Relaxed point defects in Sr3GeN3 (R-3)

Each is one defect in a periodic cell, named by the atoms that it adds and removes. Nearby atoms may have rearranged, and its site needn't be the most stable one. Unless it was free, the lattice is the bulk crystal's, which may come from another functional.

N in place of one Sr atom (Ge8N25Sr23, charge -4, atomic moments summing to 0.7 μB), relaxed in r2SCAN:
56
Lattice="0 0 9.8018 -9.6764 -5.5867 3.2673 9.6764 -5.5867 3.2673" pbc="T T T"
N 1.175 -1.338 1.916
Sr -0.946 -2.367 3.247
Sr -3.368 -4.779 3.29
Sr 6.45 -4.62 3.282
Sr 2.336 -3.19 3.256
N -5.601 -4.42 4.417
Ge -0.002 -5.577 4.472
Ge 9.647 -5.583 4.573
N 4.214 -4.516 4.558
N -3.152 -2.433 4.559
N -1.783 -5.971 4.842
N 1.203 -6.972 4.951
N 0.531 -3.826 4.981
N 7.822 -5.925 5.153
Ge 4.778 -2.789 5.225
Sr 2.197 -8.813 6.523
Sr 5.53 -5.976 6.522
Sr -6.951 -5.136 6.462
Sr 1.525 -1.956 6.542
Sr -0.99 -7.572 6.646
Sr -1.698 -4.035 6.615
Sr 2.064 -5.243 6.68
Ge 4.755 -2.846 7.78
N 3.534 -6.972 7.897
N -0.667 -1.757 7.909
N -3.072 -8.112 8.043
N -6.202 -7.055 8.054
N -0.115 -5.623 8.113
N 0.525 -9.445 8.426
Ge 4.742 -8.378 8.435
N 5.956 -4.24 8.419
N 2.96 -3.204 8.411
N -3.669 -4.023 8.556
Sr 1.306 -7.341 9.607
Sr -2.338 -5.943 9.551
Sr 0.683 -3.583 9.565
Sr -5.642 -5.195 9.725
Sr -1.67 -9.28 9.795
Sr 7.173 -6.13 9.792
Sr 3.916 -5.191 9.754
Sr -2.396 -2.29 9.784
Ge 4.798 -8.362 11.081
N -7.943 -5.274 11.147
N -0.672 -7.351 11.299
N 1.734 -5.247 11.264
N -1.287 -4.205 11.284
N 5.387 -6.581 11.617
N 3.014 -8.73 11.682
N -4.36 -6.718 11.685
Ge -0.083 -5.599 11.741
Ge 9.607 -5.604 11.769
Sr 0.82 -8.856 13.024
Sr -2.467 -7.976 13.041
Sr -6.582 -6.523 13
Sr 3.199 -6.444 13.018
N -1.262 -9.834 14.393

N in place of one Ge atom (Ge7N25Sr24, charge +1), loosely relaxed in r2SCAN:
56
Lattice="0 0 9.8018 -9.6764 -5.5867 3.2673 9.6764 -5.5867 3.2673" pbc="T T T"
N -0.418 -1.033 1.359
N 0.719 -1.243 2.014
Sr -3.288 -4.732 3.304
Sr 6.469 -4.728 3.296
Sr 2.368 -3.251 3.376
Sr -0.907 -2.618 3.435
Ge -0.003 -5.569 4.543
N 4.249 -4.544 4.64
N -5.457 -4.516 4.656
N -3.035 -2.453 4.679
N 1.219 -6.941 5.068
N -1.804 -5.896 5.143
N 8.149 -6.152 5.195
N 0.606 -3.856 5.222
Ge 4.845 -2.818 5.247
Sr -7.41 -5 6.344
Sr -0.808 -7.906 6.517
Sr 2.471 -5.195 6.498
Sr 1.669 -1.979 6.547
Sr 2.377 -8.728 6.577
Sr -4.025 -6.059 6.563
Sr 5.757 -5.979 6.619
Sr -1.635 -3.737 6.558
Ge -4.838 -2.803 7.807
N -3.034 -8.104 7.922
N -6.051 -7.015 7.887
N 3.747 -6.922 7.907
N -0.599 -1.743 7.88
Ge -0.023 -0.02 8.238
N 0.712 -8.921 8.362
N -3.643 -4.2 8.409
N 3.029 -3.1 8.445
Ge 4.834 -8.367 8.527
N 6.02 -4.159 8.454
Sr -1.305 -9.276 9.64
Sr -5.693 -5.149 9.683
Sr -2.437 -6.089 9.846
Sr 7.11 -6.074 9.816
Sr 3.961 -5.051 9.784
Sr -2.385 -2.407 9.761
Sr 1.688 -7.306 9.866
Sr 0.795 -3.169 9.863
Ge -4.841 -8.37 11.077
N -7.909 -5.255 11.238
N -1.235 -4.223 11.161
N -0.556 -7.317 11.269
N 1.787 -5.084 11.262
N 3.042 -8.742 11.682
N 5.444 -6.662 11.706
N -4.262 -6.635 11.681
Ge -0.01 -5.546 11.824
Sr -2.371 -7.953 13.008
Sr 3.265 -6.463 13.038
Sr -6.407 -6.426 12.98
Sr 0.887 -8.746 13.074
N -1.234 -9.829 14.52

N in place of one Ge atom (Ge7N25Sr24, charge +3), loosely relaxed in r2SCAN:
56
Lattice="0 0 9.8018 -9.6764 -5.5867 3.2673 9.6764 -5.5867 3.2673" pbc="T T T"
N 0.883 -1.042 1.743
Sr -0.858 -2.382 3.236
Sr -3.26 -4.709 3.304
Sr 6.491 -4.718 3.331
Sr 2.408 -3.317 3.346
Ge -0.007 -5.596 4.54
N -3.041 -2.403 4.601
N -5.449 -4.511 4.668
N 4.24 -4.545 4.663
N 8.328 -5.817 5.016
N -1.797 -5.934 5.149
N 0.597 -3.843 5.123
N 1.177 -6.981 5.184
Ge 4.821 -2.803 5.253
Sr -0.891 -7.91 6.493
Sr 2.407 -5.202 6.519
Sr -7.178 -5.133 6.51
Sr -1.614 -3.689 6.464
Sr 2.349 -8.848 6.588
Sr -3.97 -6.058 6.57
Sr 5.602 -6.015 6.615
Sr 1.695 -1.988 6.571
Ge -4.819 -2.786 7.806
N -3.057 -8.056 7.932
N -6.081 -7.02 7.869
N 3.625 -6.992 7.934
N -0.577 -1.735 7.973
Ge -0.001 -0.002 8.221
N 0.002 -11.166 8.263
N 0.471 -9.876 8.294
N -3.633 -4.173 8.406
N 6.042 -4.176 8.389
Ge 4.838 -8.371 8.518
N 3.045 -3.116 8.463
Sr -5.67 -5.136 9.736
Sr -1.648 -9.231 9.771
Sr 7.107 -6.058 9.82
Sr -2.452 -5.99 9.833
Sr 3.971 -5.072 9.799
Sr -2.381 -2.401 9.762
Sr 1.663 -7.438 9.89
Sr 0.834 -3.189 9.853
Ge -4.848 -8.36 11.076
N -0.572 -7.341 11.133
N -7.892 -5.206 11.232
N 1.801 -5.229 11.189
N -1.179 -4.202 11.207
N 3.041 -8.736 11.653
N 5.461 -6.658 11.722
N -4.24 -6.638 11.676
Ge 0.008 -5.599 11.788
Sr -2.396 -7.93 13.005
Sr 3.297 -6.484 13.043
Sr -6.414 -6.442 13.01
Sr 0.87 -8.713 13.086
N -1.218 -9.813 14.51

N in place of one Ge atom (Ge7N25Sr24, charge -1, atomic moments summing to 0.7 μB), loosely relaxed in r2SCAN:
56
Lattice="0 0 9.8018 -9.6764 -5.5867 3.2673 9.6764 -5.5867 3.2673" pbc="T T T"
N 1.489 -1.687 1.874
Sr 6.383 -4.688 3.21
Sr -0.678 -2.321 3.203
Sr -3.235 -4.67 3.3
Sr 2.476 -3.312 3.366
Ge -0.02 -5.56 4.526
N 8.691 -5.831 4.562
N -5.454 -4.503 4.649
N -3.026 -2.422 4.642
N 4.305 -4.59 4.727
N 1.204 -6.943 5.067
N 7.612 -6.047 5.115
N -1.819 -5.9 5.155
N 0.578 -3.843 5.192
Ge -4.836 -2.792 5.254
Ge 4.903 -2.836 5.309
Sr -7.531 -5.217 6.301
Sr -0.825 -7.918 6.512
Sr 2.405 -5.18 6.528
Sr -1.634 -3.681 6.459
Sr 1.612 -1.926 6.509
Sr 2.362 -8.756 6.58
Sr -4.072 -6.049 6.572
Sr 5.623 -5.945 6.683
Ge -4.839 -2.818 7.805
N -3.013 -8.092 7.893
N -6.005 -7.049 8.025
N 3.678 -6.948 7.954
N -0.593 -1.738 7.991
Ge -0.025 -0.016 8.338
N 0.655 -8.957 8.354
N -3.631 -4.209 8.405
N 3.058 -3.148 8.355
N 6.037 -4.154 8.539
Sr -1.341 -9.264 9.692
Sr -5.694 -5.169 9.742
Sr -2.388 -2.437 9.711
Sr -2.418 -6.072 9.83
Sr 7.218 -6.025 9.753
Sr 3.974 -5.085 9.798
Sr 1.72 -7.441 9.902
Sr 0.907 -3.242 9.87
Ge -4.803 -8.379 11.097
N -1.201 -4.202 11.158
N -0.582 -7.317 11.263
N -7.92 -5.239 11.317
N 1.822 -5.245 11.259
N 5.45 -6.662 11.655
N -4.212 -6.641 11.679
N 3.082 -8.744 11.764
Ge 0.007 -5.566 11.819
Sr 0.879 -8.832 13.045
Sr -2.355 -7.922 13.035
Sr -6.445 -6.486 13.053
Sr 3.278 -6.516 13.086
N -1.217 -9.824 14.537

N in place of one Ge atom (Ge7N25Sr24, charge -3, atomic moments summing to 0.8 μB), loosely relaxed in r2SCAN:
56
Lattice="0 0 9.8018 -9.6764 -5.5867 3.2673 9.6764 -5.5867 3.2673" pbc="T T T"
N 1.658 -1.749 1.775
Sr -0.753 -2.017 2.93
Sr 6.418 -4.806 3.346
Sr -3.189 -4.593 3.304
Sr 2.351 -3.364 3.404
Ge -0.024 -5.571 4.548
N -5.478 -4.536 4.618
N 4.215 -4.552 4.727
N -3.09 -2.451 4.795
N 1.197 -6.969 5.089
N 7.305 -6.236 5.063
N -1.836 -5.915 5.15
N 0.558 -3.89 5.275
Ge -4.906 -2.835 5.306
Ge 4.847 -2.822 5.281
Sr -7.46 -5.364 6.31
Sr -0.892 -7.923 6.447
Sr 2.365 -8.788 6.528
Sr -1.638 -3.658 6.49
Sr -4.084 -6.063 6.555
Sr 2.399 -5.168 6.553
Sr 1.526 -1.875 6.559
Sr 5.566 -6.062 6.674
N 0.205 -10.161 7.831
Ge -4.861 -2.841 7.801
N -3.042 -8.064 7.884
N -6.059 -7.022 7.995
N 3.563 -7.022 7.994
N -0.557 -1.645 8.112
N 0.666 -9.031 8.343
N 3.072 -3.166 8.325
N -3.653 -4.237 8.386
N 6.068 -4.163 8.467
Sr -1.549 -9.505 9.608
Sr -5.695 -5.175 9.749
Sr -2.416 -6.098 9.822
Sr 7.306 -5.982 9.814
Sr 4.009 -5.093 9.806
Sr -2.41 -2.385 9.77
Sr 1.689 -7.49 9.932
Sr 0.933 -3.275 9.852
Ge -4.791 -8.38 11.056
N -0.584 -7.349 11.215
N 1.833 -5.32 11.246
N -7.866 -5.214 11.204
N -1.178 -4.235 11.157
N 5.423 -6.668 11.568
N -4.191 -6.639 11.674
N 3.065 -8.742 11.787
Ge 0.007 -5.598 11.804
Sr 0.852 -8.891 13.022
Sr -2.356 -7.93 12.993
Sr -6.438 -6.497 13.017
Sr 3.304 -6.52 13.077
N -1.188 -9.754 14.473
Ge 0.04 -11.064 15.108

N in place of one Ge atom (Ge7N25Sr24, charge -2, atomic moments summing to 1.4 μB), loosely relaxed in r2SCAN:
56
Lattice="0 0 9.8018 -9.6764 -5.5867 3.2673 9.6764 -5.5867 3.2673" pbc="T T T"
N 1.602 -1.716 1.803
Sr -0.771 -2.067 2.984
Sr 6.437 -4.791 3.344
Sr -3.198 -4.62 3.308
Sr 2.356 -3.369 3.38
Ge -0.02 -5.574 4.546
N -5.49 -4.536 4.616
N 4.224 -4.55 4.727
N -3.102 -2.464 4.785
N 1.189 -6.981 5.112
N 7.384 -6.161 5.1
N -1.833 -5.923 5.141
N 0.567 -3.899 5.27
Ge -4.911 -2.842 5.315
Ge 4.851 -2.819 5.277
Sr -0.908 -7.889 6.447
Sr -7.405 -5.376 6.355
Sr 2.395 -8.79 6.52
Sr -1.631 -3.67 6.487
Sr 1.586 -1.938 6.508
Sr -4.071 -6.051 6.563
Sr 5.56 -6.076 6.648
Sr 2.403 -5.184 6.557
N 0.28 -9.966 7.65
Ge -4.857 -2.847 7.828
N -3.043 -8.051 7.879
N -6.053 -7.018 7.986
N 3.558 -7.024 8.012
N -0.578 -1.713 8.038
N 3.067 -3.165 8.332
N 0.667 -9.026 8.435
N -3.648 -4.234 8.416
N 6.063 -4.166 8.448
Sr -1.602 -9.492 9.627
Sr -2.411 -6.087 9.836
Sr 7.217 -6.022 9.763
Sr -5.684 -5.188 9.762
Sr 3.996 -5.074 9.8
Sr -2.401 -2.371 9.787
Sr 0.916 -3.264 9.86
Sr 1.725 -7.479 9.989
Ge -4.799 -8.375 11.055
N -0.576 -7.349 11.234
N 1.834 -5.299 11.246
N -7.893 -5.237 11.246
N -1.181 -4.234 11.166
N 5.422 -6.67 11.587
N -4.2 -6.644 11.688
N 3.074 -8.742 11.834
Ge 0.009 -5.593 11.811
Sr 0.86 -8.843 13.032
Sr -2.368 -7.939 12.99
Sr -6.457 -6.51 13.039
Sr 3.312 -6.496 13.085
N -1.207 -9.804 14.505
Ge 0.001 -11.158 14.861

N in place of one Ge atom (Ge7N25Sr24, charge -4, atomic moments summing to 0.2 μB), loosely relaxed in r2SCAN:
56
Lattice="0 0 9.8018 -9.6764 -5.5867 3.2673 9.6764 -5.5867 3.2673" pbc="T T T"
N 1.627 -1.729 1.809
Sr -0.761 -2.116 3.024
Sr -3.215 -4.599 3.285
Sr 6.536 -4.78 3.359
Sr 2.379 -3.372 3.397
Ge -0.012 -5.529 4.51
N -5.455 -4.547 4.632
N 4.247 -4.558 4.729
N -3.076 -2.454 4.822
N 1.205 -6.935 5.081
N 7.357 -6.256 5.124
N -1.854 -5.853 5.073
N 0.557 -3.822 5.221
Ge -4.89 -2.843 5.32
Ge 4.847 -2.823 5.287
Sr -7.399 -5.393 6.373
Sr 2.363 -8.812 6.537
Sr -0.913 -7.742 6.464
Sr -1.603 -3.685 6.527
Sr -4.075 -6.036 6.572
Sr 2.327 -5.185 6.597
Sr 1.523 -1.842 6.596
Sr 5.558 -6.065 6.681
N -0.157 -9.948 7.301
Ge -4.854 -2.838 7.819
N -3.069 -8.021 7.879
N 3.551 -7.05 8.01
N -6.061 -7.018 8.018
N 0.665 -9.401 8.248
N -0.534 -1.584 8.188
N 3.067 -3.165 8.343
N -3.649 -4.228 8.416
N 6.047 -4.183 8.474
Sr -1.542 -9.54 9.491
Sr -2.343 -6.082 9.793
Sr 7.333 -5.97 9.832
Sr -5.682 -5.172 9.777
Sr 3.991 -5.141 9.805
Sr -2.383 -2.378 9.804
Sr 1.596 -7.573 9.869
Sr 0.918 -3.299 9.855
Ge -4.797 -8.391 11.064
N -0.577 -7.374 11.241
N 1.855 -5.365 11.232
N -1.171 -4.24 11.199
N -7.84 -5.188 11.287
N 5.45 -6.669 11.59
N -4.194 -6.645 11.66
N 3.065 -8.742 11.784
Ge 0.03 -5.619 11.804
Sr -2.357 -7.949 12.983
Sr 0.855 -8.874 13.053
Sr -6.424 -6.526 13.054
Sr 3.325 -6.511 13.073
N -1.182 -9.723 14.459
Ge 0.048 -10.986 15.196

One N vacancy (Ge16N47Sr48, charge +1), relaxed in r2SCAN:
111
Lattice="9.6764 -5.5867 -6.5345 -9.6764 -5.5867 -6.5345 0 11.1734 -6.5345" pbc="T T T"
Ge 0.007 0.032 -18.288
Sr -0.872 -2.333 -16.376
Sr 2.514 0.373 -16.322
Sr -1.731 1.923 -16.331
Ge 0 -5.583 -15.074
Ge -4.847 2.801 -15.066
Ge 4.837 2.792 -15.052
N -3.049 -2.45 -14.95
N 3.631 -1.405 -14.956
N -0.577 3.824 -15.007
N -3.63 1.415 -14.476
N 0.59 -3.859 -14.449
N 3.037 2.448 -14.432
Sr -0.922 -7.894 -13.175
Sr 2.443 -5.153 -13.103
Sr -1.606 -3.669 -13.116
Sr 3.98 0.447 -13.09
Sr -5.706 0.456 -13.121
Sr -2.372 3.225 -13.108
Sr 7.308 3.227 -13.118
Sr -6.45 4.705 -13.115
Sr 3.254 4.713 -13.077
Sr 1.592 -1.926 -13.005
Sr -2.475 -0.43 -13.011
Sr 0.858 2.34 -13.003
Ge -4.847 -2.791 -11.794
Ge 4.828 -2.786 -11.8
Ge -0.012 5.575 -11.791
N -3.043 -8.032 -11.693
N 3.596 -7.004 -11.676
N -0.608 -1.732 -11.683
N 1.788 0.343 -11.684
N -7.881 0.352 -11.697
N -1.211 1.381 -11.684
N 8.478 1.398 -11.676
N -5.505 6.663 -11.677
N 4.235 6.654 -11.678
N -3.646 -4.175 -11.188
N 3.035 -3.136 -11.169
N -4.247 -1.063 -11.178
N 5.427 -1.059 -11.185
N -8.459 4.223 -11.154
N 1.191 4.202 -11.175
N -1.809 5.241 -11.181
N 7.87 5.275 -11.158
Ge -0.011 -0.004 -11.069
Sr -5.706 -5.138 -9.854
Sr 7.286 -2.364 -9.869
Sr -6.443 -0.868 -9.859
Sr -2.466 -5.994 -9.765
Sr 3.998 -5.103 -9.845
Sr -2.387 -2.37 -9.849
Sr 3.229 -0.87 -9.84
Sr 6.428 0.875 -9.75
Sr -0.869 3.231 -9.844
Sr 5.672 5.106 -9.752
Sr 2.444 6.014 -9.842
Sr -1.605 7.511 -9.849
Sr 1.685 -7.43 -9.672
Sr 0.852 -3.248 -9.748
Sr -3.249 0.871 -9.745
Sr -7.307 2.353 -9.747
Sr 2.367 2.367 -9.743
Sr -3.956 5.131 -9.742
Ge -0.013 -0.004 -8.524
N 1.8 -5.259 -8.404
N -7.886 -5.234 -8.428
N -1.205 -4.224 -8.412
N 8.469 -4.198 -8.429
N -5.449 1.066 -8.411
N 4.23 1.064 -8.414
N -3.053 3.142 -8.418
N 3.627 4.176 -8.413
N -0.597 9.454 -8.423
N -4.237 -6.652 -7.904
N 5.431 -6.651 -7.911
N -8.487 -1.391 -7.906
N 1.184 -1.391 -7.917
N -1.81 -0.35 -7.907
N 7.875 -0.353 -7.928
N 0.589 1.725 -7.913
N -3.638 7 -7.913
N 3.036 8.036 -7.92
Ge -0.009 -5.606 -7.806
Ge -4.848 2.793 -7.802
Ge 4.828 2.791 -7.799
Sr -7.26 -3.199 -6.57
Sr -0.878 -2.354 -6.582
Sr 2.446 0.421 -6.584
Sr -1.61 1.925 -6.589
Sr -3.267 -4.709 -6.479
Sr 6.432 -4.717 -6.481
Sr 2.367 -3.218 -6.486
Sr -3.988 -0.446 -6.485
Sr 5.68 -0.438 -6.491
Sr 1.594 3.67 -6.491
Sr -2.458 5.173 -6.481
Sr 0.863 7.955 -6.468
N 3.631 -1.409 -5.154
N -0.604 3.867 -5.157
N -3.076 -2.455 -5.147
N 0.581 -3.859 -4.669
N -3.646 1.412 -4.657
N 3.032 2.449 -4.644
Ge -4.869 -2.791 -4.523
Ge 4.829 -2.788 -4.54
Ge 0.001 5.594 -4.544
Sr 1.594 -1.917 -3.225
Sr -2.464 -0.422 -3.216
Sr 0.849 2.349 -3.24
Ge -0.003 0.015 -1.277

One interstitial N atom (Ge16N49Sr48, charge -3), relaxed in r2SCAN:
113
Lattice="9.6764 -5.5867 -6.5345 -9.6764 -5.5867 -6.5345 0 11.1734 -6.5345" pbc="T T T"
Ge 0.001 0.001 -18.281
Sr -0.866 -2.358 -16.388
Sr 2.477 0.428 -16.387
Sr -1.607 1.93 -16.386
Ge 0.001 -5.581 -15.072
Ge -4.831 2.791 -15.072
Ge 4.834 2.789 -15.072
N -3.034 -2.424 -14.957
N 3.614 -1.417 -14.953
N -0.581 3.841 -14.956
N 0.583 -3.841 -14.45
N -3.612 1.417 -14.453
N 3.036 2.423 -14.448
Sr -0.871 -7.893 -13.119
Sr 2.452 -5.162 -13.091
Sr -1.616 -3.672 -13.122
Sr 3.989 0.434 -13.122
Sr -5.694 0.457 -13.09
Sr -2.371 3.235 -13.122
Sr 7.272 3.189 -13.118
Sr -6.395 4.7 -13.115
Sr 3.243 4.704 -13.091
Sr 1.61 -1.931 -13.019
Sr -2.474 -0.428 -13.019
Sr 0.867 2.358 -13.019
Ge -4.83 -2.803 -11.776
Ge 4.845 -2.783 -11.776
Ge -0.011 5.586 -11.775
N -3.049 -8.032 -11.709
N 3.635 -6.983 -11.698
N -0.603 -1.731 -11.733
N -7.866 0.34 -11.704
N 1.8 0.342 -11.736
N -1.199 1.386 -11.73
N 8.478 1.372 -11.704
N 4.23 6.641 -11.702
N -5.429 6.658 -11.708
N -3.633 -4.19 -11.173
N 3.052 -3.142 -11.162
N -4.245 -1.071 -11.164
N 5.45 -1.056 -11.169
N 1.2 4.213 -11.167
N -1.808 5.245 -11.166
N 0.605 -9.443 -11.138
Ge 0.001 -0.001 -11.125
N -8.476 4.2 -11.141
N 7.878 5.245 -11.136
Sr -2.45 -6.012 -9.781
Sr -5.711 -5.192 -9.846
Sr 4.077 -5.173 -9.829
Sr 0.873 -3.28 -9.753
Sr -2.332 -2.365 -9.817
Sr 7.351 -2.353 -9.844
Sr -6.517 -0.943 -9.829
Sr 3.215 -0.837 -9.818
Sr -3.277 0.883 -9.753
Sr 6.435 0.882 -9.78
Sr -7.303 2.351 -9.75
Sr 2.408 2.397 -9.754
Sr -0.88 3.201 -9.817
Sr -3.981 5.13 -9.781
Sr 2.443 6.116 -9.831
Sr -1.638 7.542 -9.844
Sr 1.619 -7.502 -9.749
Sr 5.69 5.152 -9.748
Ge 0.002 0 -8.647
N 4.267 1.092 -8.451
N -3.079 3.148 -8.453
N 1.819 -5.259 -8.393
N -1.19 -4.24 -8.447
N -5.465 1.054 -8.391
N 3.644 4.205 -8.388
N -7.85 -5.243 -8.271
N 8.463 -4.181 -8.268
N -0.611 9.42 -8.27
N 1.216 -1.406 -8.068
N -1.822 -0.345 -8.064
N 0.615 1.752 -8.066
N 5.411 -6.679 -7.885
N -4.21 -6.641 -7.946
N -8.485 -1.347 -7.89
N 7.859 -0.327 -7.944
N -3.641 6.968 -7.949
N 3.08 8.025 -7.885
Ge 0.001 -5.592 -7.799
Ge -4.844 2.795 -7.799
Ge 4.844 2.796 -7.799
Sr 6.464 -4.749 -6.52
Sr -3.157 -4.645 -6.507
Sr -7.342 -3.221 -6.519
Sr 2.327 -3.234 -6.491
Sr -3.964 -0.395 -6.492
Sr 5.602 -0.414 -6.507
Sr 1.64 3.631 -6.492
Sr -2.441 5.057 -6.507
Sr 0.883 7.971 -6.518
Sr -0.788 -2.006 -6.403
Sr 2.129 0.317 -6.4
Sr -1.338 1.686 -6.404
N -3.064 -2.425 -5.165
N 3.633 -1.442 -5.162
N -0.568 3.866 -5.162
N -0.002 0.001 -4.902
N 0.57 -3.866 -4.639
Ge -4.844 -2.783 -4.561
Ge 4.835 -2.805 -4.561
N -3.63 1.441 -4.64
N 3.066 2.426 -4.637
Ge 0.013 5.587 -4.561
Sr 1.338 -1.682 -3.402
Sr -2.128 -0.318 -3.399
Sr 0.792 2.003 -3.399
Ge 0 0 -1.156
